Relaxed structures: Fd-3m CoAl2O4(110) on F-43m ZnSe(110)

1 cell of CoAl2O4(110) on 2 of ZnSe(110), with [1-10] along [001]; the film is strained by −1.1% and −1.1% in the plane and +0.8% along its normal. The learned potential PET-MAD placed the film on the substrate, for up to three pairs of terminations. DFT then relaxed up to 6 Å on each side of the interface, with the rest of the substrate held and the rest of the film rigid, and the same atoms of each slab alone.

The interface (28 Al, 14 Co, 56 O, 20 Se and 20 Zn atoms), relaxed in r2SCAN+rVV10:
138
Lattice="0 5.6447 0 -7.9828 0 0 0 0 53.76" pbc="T T F"
Se -3.995 4.357 6.892
Se -0.003 4.357 6.892
Zn -5.992 3.236 7.525
Zn -2 3.236 7.525
Zn -3.991 5.633 8.961
Zn 0.001 5.633 8.961
Se -5.988 1.408 9.062
Se -1.996 1.408 9.062
Se -3.991 4.252 11.017
Se 0 4.252 11.017
Zn -5.986 2.833 11.061
Zn -1.994 2.833 11.061
Zn -3.991 0 13.03
Zn 0 0 13.03
Se -5.987 1.411 13.03
Se -1.996 1.411 13.03
Zn -5.987 2.822 15.026
Zn -1.996 2.822 15.026
Se -3.991 4.234 15.026
Se 0 4.234 15.026
Zn -3.991 0 17.022
Zn 0 0 17.022
Se -5.987 1.411 17.022
Se -1.996 1.411 17.022
Zn -5.987 2.822 19.017
Zn -1.996 2.822 19.017
Se -3.991 4.234 19.017
Se 0 4.234 19.017
Zn -7.97 0.025 20.98
Se -5.973 1.431 21.042
Se -1.998 1.409 20.998
Zn -3.992 5.644 21.011
Se 0 4.24 22.936
Zn -1.981 2.79 23.013
Se -3.985 4.239 23.019
Zn -6 2.838 23.053
Zn -0.103 0.114 24.814
Zn -3.75 0.156 24.84
Se -1.926 1.629 25.104
Se -5.953 1.519 25.174
O -7.551 4.621 26.307
Al -5.894 4.812 26.74
O -4.048 4.801 26.66
Co -6.86 1.943 27.774
Co -0.836 4.714 27.774
O -2.035 3.255 28.009
Al -3.783 3.444 28.047
O -5.689 3.475 27.974
O -5.724 0.39 28.065
Al -3.782 0.406 28.104
O -2.024 0.546 28.063
O -3.801 1.931 29.08
Al -1.808 1.922 29.238
O -4.015 4.729 29.32
O -7.917 1.923 29.449
O -7.739 4.735 29.516
Al -5.885 4.736 29.453
O -5.967 0.357 30.831
Al -7.865 0.508 30.774
O -1.751 0.692 30.79
Co -4.823 1.915 30.778
O -1.754 3.143 30.781
Al -7.866 3.325 30.778
O -5.966 3.472 30.82
Co -2.8 4.74 30.854
O -7.962 1.918 32.055
O -7.748 4.735 32.056
Al -1.868 1.916 32.228
Al -5.859 4.738 32.23
O -3.757 1.914 32.402
O -3.97 4.741 32.402
O -5.753 0.34 33.666
Al -3.863 0.505 33.666
O -1.973 0.67 33.666
Co -6.882 1.908 33.666
O -1.96 3.177 33.666
Al -3.864 3.327 33.666
O -5.766 3.477 33.666
Co -0.845 4.746 33.666
O -3.757 1.913 34.931
O -3.97 4.741 34.931
Al -1.868 1.916 35.105
Al -5.859 4.738 35.104
O -7.961 1.918 35.277
O -7.749 4.736 35.277
O -5.951 0.354 36.542
Al -7.855 0.505 36.542
O -1.775 0.655 36.542
Co -4.837 1.923 36.542
O -1.762 3.163 36.541
Al -7.855 3.327 36.541
O -5.965 3.492 36.541
Co -2.891 4.73 36.542
O -7.962 1.918 37.806
O -7.748 4.735 37.806
Al -1.868 1.916 37.979
Al -5.859 4.738 37.98
O -3.757 1.914 38.152
O -3.97 4.741 38.153
O -5.753 0.34 39.417
Al -3.863 0.505 39.417
O -1.973 0.67 39.417
Co -6.882 1.908 39.417
O -1.96 3.177 39.417
Al -3.864 3.327 39.417
O -5.766 3.477 39.417
Co -0.845 4.746 39.417
O -3.757 1.913 40.681
O -3.97 4.741 40.681
Al -1.868 1.916 40.855
Al -5.859 4.738 40.854
O -7.961 1.918 41.028
O -7.749 4.736 41.027
Co -2.799 4.737 42.224
O -5.962 0.37 42.262
Al -7.883 0.491 42.298
O -1.766 0.683 42.289
Co -4.797 1.916 42.305
O -1.767 3.147 42.292
Al -7.882 3.34 42.298
O -5.96 3.463 42.262
O -7.96 1.916 43.566
O -7.72 4.738 43.579
Al -5.876 4.738 43.621
O -4.009 4.737 43.749
Al -1.82 1.917 43.868
O -3.777 1.916 44.019
Al -3.735 0.371 45.029
Co -6.782 1.916 44.987
Al -3.736 3.46 45.03
O -5.673 0.41 45.095
O -1.987 0.567 45.092
O -1.988 3.264 45.096
O -5.673 3.422 45.1
Co -0.804 4.737 45.556
Al -5.848 4.74 46.333
O -4.037 4.74 46.377
O -7.432 4.742 46.884

The strained slab of Fd-3m CoAl2O4(110) alone (28 Al, 14 Co and 56 O atoms), relaxed in r2SCAN+rVV10:
98
Lattice="0 5.6447 0 -7.9828 0 0 0 0 34.56" pbc="T T F"
O -7.428 4.738 6.938
O -4.029 4.739 7.432
Al -5.837 4.739 7.485
Co -0.754 4.739 8.327
O -5.672 0.414 8.723
O -1.966 0.565 8.728
Co -6.841 1.917 8.733
O -1.966 3.268 8.728
O -5.672 3.418 8.723
Al -3.72 0.373 8.775
Al -3.72 3.46 8.775
O -3.757 1.916 9.785
Al -1.807 1.916 9.956
O -4 4.739 10.052
O -7.718 4.739 10.235
Al -5.865 4.739 10.186
O -7.942 1.916 10.253
Al -7.87 0.496 11.522
O -1.754 0.687 11.527
Co -4.791 1.916 11.493
O -1.756 3.143 11.525
Al -7.87 3.336 11.522
O -5.956 0.363 11.556
O -5.955 3.469 11.555
Co -2.8 4.738 11.592
O -7.957 1.919 12.794
O -7.743 4.736 12.794
Al -1.863 1.916 12.967
Al -5.855 4.738 12.968
O -3.753 1.914 13.14
O -3.965 4.741 13.141
O -5.749 0.341 14.405
Al -3.859 0.505 14.405
O -1.969 0.67 14.405
Co -6.877 1.908 14.405
O -1.955 3.177 14.405
Al -3.859 3.328 14.405
O -5.762 3.477 14.405
Co -0.841 4.746 14.405
O -3.752 1.913 15.67
O -3.966 4.741 15.669
Al -1.863 1.916 15.844
Al -5.854 4.739 15.842
O -7.957 1.919 16.016
O -7.744 4.736 16.015
O -5.947 0.354 17.28
Al -7.85 0.505 17.28
O -1.77 0.655 17.28
Co -4.832 1.924 17.28
O -1.757 3.163 17.28
Al -7.85 3.328 17.28
O -5.96 3.492 17.28
Co -2.886 4.73 17.28
O -7.957 1.919 18.544
O -7.743 4.736 18.545
Al -1.863 1.916 18.718
Al -5.855 4.738 18.719
O -3.753 1.914 18.891
O -3.965 4.741 18.891
O -5.749 0.341 20.155
Al -3.859 0.505 20.155
O -1.969 0.67 20.155
Co -6.877 1.908 20.155
O -1.955 3.177 20.156
Al -3.859 3.328 20.156
O -5.762 3.477 20.155
Co -0.841 4.746 20.156
O -3.752 1.913 21.42
O -3.966 4.741 21.42
Al -1.863 1.916 21.594
Al -5.854 4.739 21.593
O -7.957 1.919 21.767
O -7.744 4.736 21.766
O -5.957 0.37 23
Al -7.878 0.492 23.037
O -1.761 0.683 23.027
Co -4.792 1.916 23.043
O -1.762 3.147 23.031
Al -7.877 3.34 23.037
O -5.955 3.463 23.001
Co -2.795 4.737 22.962
O -7.955 1.916 24.305
O -7.716 4.738 24.318
Al -5.871 4.739 24.36
O -4.005 4.737 24.488
Al -1.815 1.917 24.607
O -3.772 1.917 24.757
Co -6.777 1.916 25.726
O -5.669 0.41 25.833
Al -3.731 0.371 25.768
O -1.982 0.567 25.831
O -1.983 3.264 25.835
O -5.668 3.422 25.839
Al -3.731 3.46 25.769
Co -0.799 4.737 26.295
Al -5.843 4.741 27.072
O -4.032 4.74 27.116
O -7.427 4.742 27.623
